Relaxed crystal structures

WCl2 (Cmce), relaxed in r2SCAN:
{"group": "Cmce", "cell": {"a": 14.738, "b": 11.451, "c": 11.455}, "sites": [["W", "8d", 0.1253, 0, 0], ["W", "8f", 0, 0.0687, 0.1452], ["W", "8f", 0, 0.1452, 0.9313], ["Cl", "8d", 0.2872, 0, 0], ["Cl", "8f", 0, 0.1512, 0.3488], ["Cl", "16g", 0.1192, 0.0743, 0.7937], ["Cl", "16g", 0.1193, 0.2064, 0.0742]]}

W3I7 (C2/c), relaxed in r2SCAN:
{"group": "C2/c", "cell": {"a": 16.095, "b": 15.905, "c": 12.509, "beta": 104.14}, "sites": [["W", "8f", 0.1509, 0.2071, 0.4019], ["W", "8f", 0.1993, 0.3572, 0.4892], ["W", "8f", 0.2035, 0.2244, 0.6198], ["I", "4c", 0.25, 0.25, 0], ["I", "4e", 0, 0.1302, 0.25], ["I", "8f", 0.0422, 0.2897, 0.5137], ["I", "8f", 0.1249, 0.4823, 0.9688], ["I", "8f", 0.1316, 0.1796, 0.8035], ["I", "8f", 0.1409, 0.3441, 0.2575], ["I", "8f", 0.1468, 0.0645, 0.5338], ["I", "8f", 0.2503, 0.3814, 0.7193]]}

W3I7 (P21/c), relaxed in r2SCAN:
{"group": "P2_1/c", "cell": {"a": 11.381, "b": 11.337, "c": 13.144, "beta": 108.37}, "sites": [["W", "4e", 0.1502, -0.0808, 0.063], ["W", "4e", 0.056, 0.1233, 0.0997], ["W", "4e", 0.0688, 0.0761, 0.9052], ["I", "4e", 0.3764, -0.203, 0.16], ["I", "4e", -0.0241, 0.2018, 0.4428], ["I", "4e", 0.2912, 0.1251, 0.0689], ["I", "4e", 0.1746, 0.8647, 0.8623], ["I", "4e", 0.1742, 0.1886, 0.7546], ["I", "4e", 0.1406, 0.9667, 0.271], ["I", "4e", 0.482, -0.0618, 0.4044]]}
